Relaxed structures: amorphous Ge17As14Se69

A learned potential made each cell by melting and quenching, and DFT then relaxed it at 0 K.

A cell of the glass, with its volume free (14 As, 17 Ge and 69 Se atoms), relaxed in r2SCAN+rVV10:
100
Lattice="14.4974 0 0 0 14.4974 0 0 0 14.4974" pbc="T T T"
Se 8.893 8.153 0.047
Se 0.396 5.7 0.145
Se 3.425 13.392 0.06
Ge 6.875 11.88 0.226
Se 11.224 13.811 0.161
Se 4.531 11.347 0.313
Se 7.292 14.2 0.281
Ge 12.654 5.042 0.383
Ge 10.87 1.613 0.63
As 5.348 8.305 0.699
Se 0.864 10.929 0.692
Se 3.027 7.631 0.769
Se 12.925 2.761 0.944
Ge 3.896 5.483 1.309
Se 9.178 4.502 1.371
Se 6.189 6.156 1.375
Se 4.143 1.71 1.692
Se 1.303 1.028 1.98
Se 7.95 10.615 1.984
Se 12.311 6.62 2.128
Se 13.76 14.13 2.062
Se 9.525 1.661 2.59
Se 0.41 9.713 2.684
As 9.393 13.795 2.967
Ge 10.388 5.661 3.062
Se 3.101 4.988 3.505
Ge 4.276 2.899 3.63
Se 5.773 13.372 3.59
Ge 6.462 11.081 3.742
As 12.664 0.725 3.913
Se 9.04 7.4 3.959
Se 4.677 9.457 4.039
Se 2.49 12.482 3.952
Se 6.584 3.359 4.06
Ge 1.807 0.267 4.177
As 0.221 11.64 4.164
Se 11.143 13.484 4.646
Se 7.665 14.254 4.647
Se 10.75 3.993 4.72
As 6.072 5.47 5.087
As 10.726 8.669 5.203
Se 3.264 1.675 5.44
Se 0.052 4.02 5.478
Se 14.357 0.105 5.568
Se 12.71 7.376 5.634
Se 7.916 10.813 5.601
Ge 12.445 5.011 6.015
Se 0.871 10.266 6.11
Se 4.505 9.526 6.395
Se 7.971 5.594 6.683
Se 4.552 4.613 6.802
Ge 6.133 11.218 7.111
Se 5.269 13.393 7.111
Se 13.478 10.264 7.435
Se 9.824 8.822 7.465
Ge 0.066 3.537 7.807
Se 1.435 6.917 7.825
As 6.612 8.186 7.773
Se 9.874 12.168 7.986
Se 12.343 4.284 8.287
Ge 6.368 4.926 8.271
Se 13.726 12.441 8.469
Se 0.439 1.351 8.629
Se 11.098 7.195 8.613
Se 1.87 4.785 8.744
As 9.294 14.417 8.689
Se 6.506 10.174 9.18
Ge 5.484 13.831 9.445
Se 5.717 6.888 9.522
Se 4.314 1.406 9.597
Ge 11.642 12.32 9.564
Se 7.177 3.214 9.662
Se 1.112 10.028 10.033
As 1.76 7.722 10.115
Se 9.418 6.674 10.189
Se 11.13 0.04 10.285
Se 7.65 13.869 10.4
As 9.153 4.297 10.682
As 1.392 2.102 10.756
Se 4.323 12.276 10.83
Se 14.2 6.98 11.112
Se 11.387 10.575 11.167
Se 13.979 3.223 11.702
Se 1.088 14.445 11.806
Se 4.708 1.438 11.918
Se 3.071 5.139 12.178
Ge 3.386 13.958 12.23
Ge 0.701 5.197 12.334
Se 1.92 10.182 12.25
Se 7.712 5.115 12.429
As 7.823 8.799 12.468
Se 5.524 8.226 12.784
Se 8.02 11.171 12.776
Se 11.476 5.582 12.882
Se 12.842 11.337 12.878
Se 9.499 2.023 13.226
As 9.225 14.122 13.246
As 14.397 9.542 13.448
Ge 9.372 5.913 13.94
Se 3.516 3.772 14.14

A cell of the glass, with its volume free (14 As, 17 Ge and 69 Se atoms), relaxed in r2SCAN+rVV10:
100
Lattice="14.484 0 0 0 14.484 0 0 0 14.484" pbc="T T T"
Se 5.71 0.716 0.006
As 7.86 1.786 0.088
Ge 5.415 10.391 0.134
As 12.75 11.011 0.234
Ge 12.001 14.267 0.332
As 8.043 8.66 0.489
Se 7.633 11.061 0.593
Se 2.86 13.524 0.682
As 3.048 3.076 0.83
Ge 0.112 1.244 0.871
As 9.833 5.907 0.942
Se 5.869 4.897 1.098
Ge 2.218 11.249 1.212
Se 11.148 12.372 1.449
Se 12.437 1.577 1.826
Se 11.156 7.645 2.04
Se 13.593 9.646 2.052
Se 4.121 10.175 2.133
Se 1.73 0.275 2.364
As 5.658 1.025 2.465
Se 8.036 1.244 2.492
Se 9.697 4.249 2.679
Se 7.387 7.873 2.715
Se 0.481 11.39 2.838
Se 2.607 4.218 2.924
Ge 4.771 5.102 3.227
Se 5.885 13.325 3.363
Ge 9.519 8.237 3.692
Se 13.409 5.264 3.876
Se 9.937 10.528 4.26
Ge 11.086 5.094 4.423
Se 3.803 13.082 4.452
Se 4.441 7.045 4.59
Se 6.228 4.039 4.762
Se 12.369 12.778 4.84
Se 0.575 1.933 5.211
Se 3.733 0.701 5.564
Se 10.015 6.889 5.579
Ge 13.597 3.755 5.723
Se 6.421 11.189 5.949
Se 11.259 3.326 6.023
As 5.097 5.507 6.342
Se 3.106 4.072 6.403
Se 13.847 9.127 6.394
Ge 13.532 11.494 6.488
Se 1.157 12.657 6.483
Se 5.832 0.843 6.581
Se 10.096 10.385 6.591
Se 9.036 14.21 6.639
Se 12.191 14.359 6.602
Ge 0.066 0.242 6.889
Ge 8.339 11.964 7.099
Se 2.506 7.689 7.48
Se 14.049 4.861 7.801
Ge 1.883 5.399 7.897
Se 7.174 8.427 7.861
Se 8.199 2.652 8.218
As 5.828 10.408 8.169
Ge 13.172 9.259 8.679
Ge 5.03 0.624 8.815
Se 12.691 11.611 8.751
Se 3.779 13.101 8.759
As 9.075 0.526 8.942
Se 8.671 5.882 9.046
Se 0.545 0.96 9.093
Se 11.342 7.831 9.22
Se 11.504 0.916 9.259
Se 3.957 2.663 9.321
Se 7.421 11.898 9.292
Ge 2.176 7.815 9.827
As 11.392 3.203 10.004
As 7.051 7.365 10.036
As 10.013 9.739 9.991
Ge 2.045 13.886 10.129
As 8.024 3.959 10.298
Se 2.364 5.463 10.256
Se 0.046 8.555 10.553
Se 1.003 11.86 10.822
Se 6.273 0.546 10.856
Se 3.861 9.015 10.985
Se 13.259 3.014 11.499
Se 13.587 5.374 11.471
Se 8.459 8.707 11.49
As 4.523 2.081 11.6
Se 9.608 2.907 11.655
Se 6.314 4.453 11.687
Se 11.364 10.802 11.678
Se 2.631 0.538 12.083
Ge 2.675 10.773 12.135
Se 11.49 6.068 12.246
Se 10.784 0.245 12.845
Se 4.572 11.959 12.99
Se 11.408 9.357 13.615
Se 8.615 14.236 13.578
Se 14.117 14.05 13.741
Se 5.913 8.189 13.881
Se 1.452 9.809 13.926
Se 4.002 4.998 14.17
Se 11.615 4.821 14.294
Se 0.815 3.342 14.47

A cell of the glass, with its volume free (14 As, 17 Ge and 69 Se atoms), relaxed in r2SCAN+rVV10:
100
Lattice="14.6687 0 0 0 14.6687 0 0 0 14.6687" pbc="T T T"
Ge 5.696 12.994 0.341
Ge 1.433 9.706 0.394
Se 3.386 8.431 0.608
Se 13.967 8.617 0.558
Se 5.072 0.571 0.823
Se 11.756 2.456 1.094
Se 8.381 8.535 1.271
Ge 11.692 4.796 1.547
Se 2.194 13.421 1.499
As 0.127 0.113 1.593
Se 1.065 2.34 1.763
Se 0.911 11.467 1.919
Se 4.948 11.518 2.07
Se 13.772 5.406 2.482
As 10.247 7.589 2.51
Se 9.71 5.244 2.753
Se 2.881 5.398 2.765
Se 10.35 11.264 2.826
Ge 3.188 7.747 2.871
Se 7.482 14.36 3.193
As 14.008 3.122 3.326
Se 6.404 6.426 3.573
As 11.397 13.309 3.557
Ge 5.714 12.845 3.858
Se 14.582 0.087 4.005
Se 5.499 2.718 4.008
Se 1.527 8.917 4.128
Ge 4.694 4.913 4.214
Se 5.087 8.251 4.216
Se 13.565 12.649 4.357
Se 9.116 8.233 4.513
Se 12.671 9.615 4.669
Se 3.991 14.147 4.892
As 10.366 10.218 4.993
Se 0.831 3.592 5.181
Ge 8.212 13.542 5.299
Se 6.99 11.511 5.366
Se 10.849 1.804 5.739
Se 11.638 4.052 5.771
Se 10.504 13.422 5.817
As 14.078 6.852 6.01
Se 1.749 7.446 5.98
As 5.535 2.854 6.446
Se 4.277 4.947 6.537
Se 3.521 10.674 6.556
Ge 13.782 3.666 6.815
Se 7.692 3.924 6.907
Se 13.194 8.938 6.863
Ge 3.374 13.003 6.887
Se 7.275 0.189 6.996
Ge 8.913 1.922 7.206
Se 1.09 13.638 7.217
Se 9.607 7 7.726
As 8.441 9.089 7.784
Se 6.175 8.207 7.936
Se 14.256 5.651 8.084
Se 1.403 1.159 8.206
Se 13.862 1.823 8.38
Ge 4.865 10.131 8.468
Se 4.324 13.542 9.025
Se 6.137 12.049 9.128
Se 9.431 1.195 9.445
Se 11.054 4.548 9.64
Se 4.035 2.983 9.772
As 6.286 2.179 9.937
Se 11.981 11.468 9.899
As 3.007 7.379 9.956
As 9.783 6.545 10.085
Se 8.48 9.613 10.146
Se 3.47 9.705 10.351
Ge 9.45 3.192 10.695
Se 11.802 7.729 10.692
Se 0.742 12.995 10.745
Se 7.305 4.205 10.779
Ge 10.707 9.802 11.007
Se 1.358 4.73 11.149
Se 11.967 0.081 11.292
Se 4.761 6.526 11.411
Ge 13.17 12.745 11.544
Ge 3.708 4.44 11.618
Se 1.222 7.045 11.566
Se 6.252 0.624 11.794
Se 13.592 1.5 12.242
As 7.222 11.534 12.656
Se 1.353 10.185 12.759
Se 2.18 1.056 12.921
Se 1.683 13.415 12.9
Se 9.79 2.656 12.968
Se 4.863 12.183 12.961
Se 13.1 5.01 13.1
As 13.637 9.751 13.12
Ge 4.534 1.327 13.278
Se 6.564 9.319 13.345
Se 10.196 10.192 13.31
Ge 12.085 2.884 13.418
As 8.71 8.25 13.585
Se 4.497 3.664 13.714
Se 13.007 12.007 13.783
Se 11.342 6.067 14.232
Se 8 12.67 14.654

A cell of the glass, with its volume free (14 As, 17 Ge and 69 Se atoms), relaxed in r2SCAN+rVV10:
100
Lattice="14.4981 0 0 0 14.4981 0 0 0 14.4981" pbc="T T T"
Se 10.475 0.157 0.049
Se 12.156 13.027 0.01
Se 12.119 7.468 0.193
Se 0.845 8.555 0.325
Ge 8.755 13.043 0.596
Se 1.117 13.755 0.789
As 14.208 6.478 0.947
Se 5.206 3.195 0.99
Se 12.586 3.388 0.982
As 10.172 3.516 0.97
Se 6.947 14.273 1.517
Se 7.097 4.449 1.719
Se 3.019 6.047 1.756
Se 2.669 0.62 1.892
Se 13.227 10.435 1.97
Se 9.618 11.368 2.043
Se 5.743 10.315 2.348
As 11.821 12.404 2.296
Ge 11.4 7.026 2.391
Se 2.424 10.081 2.406
Se 9.829 5.283 2.62
As 5.981 7.992 2.991
Ge 0.552 11.17 3.235
Se 13.587 6.775 3.303
As 12.535 2.997 3.425
Se 13.46 0.765 3.57
Ge 1.207 1.526 3.555
Se 1.017 3.913 3.559
As 9.957 14.471 3.629
As 3.682 7.347 3.731
Se 10.027 8.518 3.65
Se 4.115 11.225 3.742
Se 10.264 2.313 4.005
Se 7.764 0.08 4.64
Se 4.549 5.245 4.687
Se 0.782 12.622 4.861
Se 6.529 8.499 5.279
Se 11.044 13.474 5.589
Se 2.276 1.445 5.705
Se 7.937 4.719 5.735
Ge 10.962 7.881 5.754
Ge 1.111 3.542 5.936
Se 11.561 5.587 5.994
Ge 6.213 6.297 6.05
Se 12.829 9.302 6.154
Ge 8.936 13.866 6.567
Se 5.511 1.373 6.74
Se 2.037 5.628 6.714
Se 4.602 13.679 6.664
Se 13.689 2.943 7.239
As 9.568 5.46 7.407
Se 8.073 11.804 7.394
Se 9.307 7.875 7.462
As 11.588 10.728 7.628
Se 13.4 12.337 7.757
As 0.234 0.887 8.117
Se 9.218 1.161 8.101
Se 0.209 6.381 8.096
Ge 5.992 12.576 8.237
Se 5.564 6.58 8.321
As 4.799 4.298 8.533
Se 1.259 9.679 8.454
Se 4.942 10.492 8.49
Ge 6.918 1.332 8.668
Se 2.224 1.749 9.198
As 1.727 7.57 9.522
Se 6.81 3.485 9.627
Se 11.938 9.445 9.644
Ge 2.899 10.855 9.69
As 1.348 3.892 9.911
Se 2.457 13.16 9.947
Ge 12.795 12.964 9.967
Se 6.239 14.046 10.077
Se 13.366 0.767 10.165
Se 10.431 12.914 10.324
Se 3.506 4.81 10.545
Se 8.157 9.525 10.771
Se 12.805 6.496 10.923
Ge 10.274 10.614 10.868
Se 0.221 7.628 11.504
Se 13.833 11.511 11.558
Se 3.157 9.766 11.83
Se 13.005 4.234 11.91
Ge 1.247 12.804 11.988
Se 4.008 2.14 12.061
Se 0.751 3.878 12.28
As 9.343 8.174 12.467
Se 6.102 5.415 12.602
Se 7.734 1.8 12.8
Se 10.659 10.095 13.145
Se 7.662 12.377 13.081
Se 0.701 0.303 13.186
Ge 5.811 3.144 13.202
Se 4.226 0.078 13.274
Se 9.829 4.799 13.411
Se 2.565 11.436 13.439
Ge 6.557 14.416 13.661
Ge 7.78 5.683 14.253
Se 2.977 7.529 14.47
Se 7.984 8.05 14.487

A cell of the glass, with its volume free (14 As, 17 Ge and 69 Se atoms), relaxed in r2SCAN+rVV10:
100
Lattice="14.3748 0 0 0 14.3748 0 0 0 14.3748" pbc="T T T"
Se 11.506 2.263 0.25
Se 4.853 5.283 0.321
Se 10.027 10.317 0.313
Se 13.223 9.312 0.615
Se 7.638 7.996 0.687
Se 1.139 3.26 0.84
As 1.043 10.317 0.931
As 8.54 0.544 1.031
Se 7.121 12.938 1.004
Se 3.854 0.503 1.139
Se 12.154 12.898 1.347
As 0.127 13.522 1.302
Se 1.956 6.697 1.787
Se 4.186 9.688 1.774
Se 8.585 4.425 1.951
Ge 10.807 3.583 2.125
Se 12.382 5.356 2.105
Ge 2.552 2.058 2.352
Ge 6.116 8.448 2.423
Ge 3.95 5.576 2.478
Se 6.725 1.556 2.658
Se 0.941 11.812 2.83
Se 12.922 1.095 3.632
Se 11.157 8.884 3.564
Se 7.382 10.044 3.627
Se 3.654 3.628 3.765
Se 7.821 3.274 3.895
Se 10.804 2.072 3.976
Se 5.361 6.776 3.967
Ge 11.928 6.688 4.054
As 6.473 13.898 4.1
Se 1.704 0.729 4.152
Se 0.425 8.946 4.549
As 0.17 2.494 4.787
Ge 9.083 8.831 4.77
Se 8.647 13.157 4.867
Se 14.148 6.683 4.999
Se 3.667 10.533 4.985
Se 8.491 6.553 5.094
As 2.523 8.511 5.645
Se 10.599 5.761 5.797
Se 6.11 0.731 6.122
Se 8.886 10.116 6.786
Se 6.117 4.335 6.94
Se 11.198 13.8 6.876
As 7.559 13.371 7.032
Se 0.031 1.888 7.1
Se 9.315 2.4 7.138
Se 2.467 5.456 7.09
Ge 3.936 10.803 7.395
Se 1.595 13.25 7.577
Se 13.229 3.831 7.68
Se 1.814 9.547 7.843
Se 3.872 13.177 8.015
As 9.414 0.292 8.22
As 6.679 6.402 8.233
Se 9.522 8.413 8.277
Se 12.818 10.513 8.261
Se 4.06 1.659 8.572
As 7.611 3.313 8.569
Ge 0.665 5.138 8.565
Se 5.579 9.48 8.637
Se 8.81 5.382 8.797
Se 13.562 7.056 8.791
Ge 11.846 12.598 8.825
Ge 3.773 4.303 8.973
Ge 10.975 9.767 9.541
Se 0.823 12.594 9.741
As 2.515 8.165 9.827
Se 9.907 11.854 10.017
Se 5.378 5.991 10.216
Se 13.37 13.919 10.168
Se 6.962 0.086 10.378
Se 1.718 4.379 10.488
Se 4.197 9.762 10.509
Ge 4.767 1.084 10.683
Se 9.899 2.534 11.027
Ge 13.58 7.651 11.071
Se 1.032 9.156 11.458
Se 12.882 4.212 11.597
Se 11.472 8.625 11.559
Se 7.937 8.903 11.664
Se 3.57 13.763 11.875
Ge 8.388 0.997 12.049
Se 4.496 2.889 12.229
Se 6.999 10.982 12.164
Se 7.923 5.485 12.257
Se 13.739 6.016 12.812
Ge 10.907 3.734 12.851
As 6.561 7.357 12.971
Se 9.887 13.796 13.091
Ge 3.211 1.191 13.326
Se 0.889 1.688 13.489
Se 9.803 5.655 13.753
Ge 8.531 11.888 13.761
Se 0.857 12.189 13.761
Se 7.31 1.966 13.887
Se 4.016 8.96 13.933
As 2.972 6.708 13.981
As 12.16 11.244 13.97

A cell of the glass, with its volume free (14 As, 17 Ge and 69 Se atoms), relaxed in r2SCAN+rVV10:
100
Lattice="14.4311 0 0 0 14.4311 0 0 0 14.4311" pbc="T T T"
Se 13.059 12.707 0.05
Ge 2.35 14.103 0.017
Se 6.226 4.1 0.065
Se 4.375 0.87 0.235
As 4.183 5.39 0.349
Se 8.131 0.042 0.427
Ge 13.459 0.565 0.403
Ge 5.936 13.544 0.587
Se 9.084 12.355 0.779
Se 10.564 7.126 1.196
Se 0.512 7.745 1.16
Ge 1.712 10.873 1.698
Se 9.259 3.605 1.845
Se 14.022 9.773 1.929
Se 1.575 13.222 2.125
As 5.267 10.302 2.153
Se 9.903 9.096 2.285
As 6.974 4.121 2.366
Se 4.587 6.499 2.435
As 7.784 7.959 2.528
Se 13.761 0.989 2.731
Se 2.788 3.112 2.697
Se 12.755 3.167 2.673
Se 5.566 12.609 2.731
Se 0.186 6.162 2.847
As 10.307 5.457 3.032
Se 6.576 1.852 3.19
Se 3.158 9.867 3.278
Ge 3.332 5.082 3.895
Se 11.473 12.032 3.933
Se 6.531 9.383 4.019
Ge 4.486 2.288 4.199
Se 8.558 6.473 4.306
Se 10.132 0.893 4.445
Se 1.595 6.438 4.72
Ge 12.561 3.415 5.027
As 9.852 10.55 4.973
Se 3.814 0.221 5.156
Se 4.637 4.159 5.658
Se 12.547 5.713 5.657
Ge 10.951 13.517 5.742
Se 10.459 2.672 5.913
Se 0.122 2.481 5.966
Se 11.195 8.889 6.073
Se 1.498 12.031 6.608
Se 3.858 8.844 6.725
As 12.998 10.39 6.651
Se 9.347 12.128 6.8
Se 0.034 8.491 6.968
Ge 4.771 0.35 7.33
Se 12.614 14.126 7.328
Se 7.023 1.065 7.372
Ge 1.858 9.876 7.519
Se 6.285 6.596 7.699
Se 12.249 4.98 7.879
Ge 14.272 3.677 7.991
Se 4.696 12.576 8.185
Se 1.664 5.133 8.487
Se 3.3 1.655 8.623
Se 8.414 3.863 8.792
Ge 4.759 8.078 8.761
As 2.328 12.733 8.793
Se 12.912 10.783 9.006
Se 9.887 7.183 9.086
As 11.625 12.795 9.133
Ge 7.832 6.09 9.424
Ge 7.507 0.49 9.659
As 4.912 3.03 9.824
Se 2.163 10.53 9.775
Se 7.264 12.532 9.885
Se 14.317 2.388 9.999
Se 9.505 9.355 9.972
Se 9.815 0.897 10.118
As 10.306 3.279 10.141
Se 3.269 7.035 10.307
Se 5.834 9.415 10.436
Ge 1.454 4.092 10.625
Se 12.907 7.939 10.751
Se 13.094 13.501 10.958
Se 9.155 12.075 11.237
Se 6.069 1.476 11.251
As 12.941 5.556 11.269
Se 6.926 5.887 11.616
Se 3.446 3.423 11.719
Ge 5.17 7.488 11.673
As 10.014 8.402 12.13
Se 9.61 4.266 12.25
Se 0.599 5.422 12.408
Se 13.537 9.266 12.527
Se 2.024 12.411 12.821
As 11.506 13.532 12.806
Se 11.702 4.852 13.199
Se 5.775 12.021 13.207
Ge 8.05 11.393 13.275
Se 8.037 9.034 13.407
Se 11.385 9.976 13.363
Se 0.945 1.398 13.667
Se 11.581 1.403 13.705
Se 4.664 7.688 13.965
Se 2.688 10.477 13.981
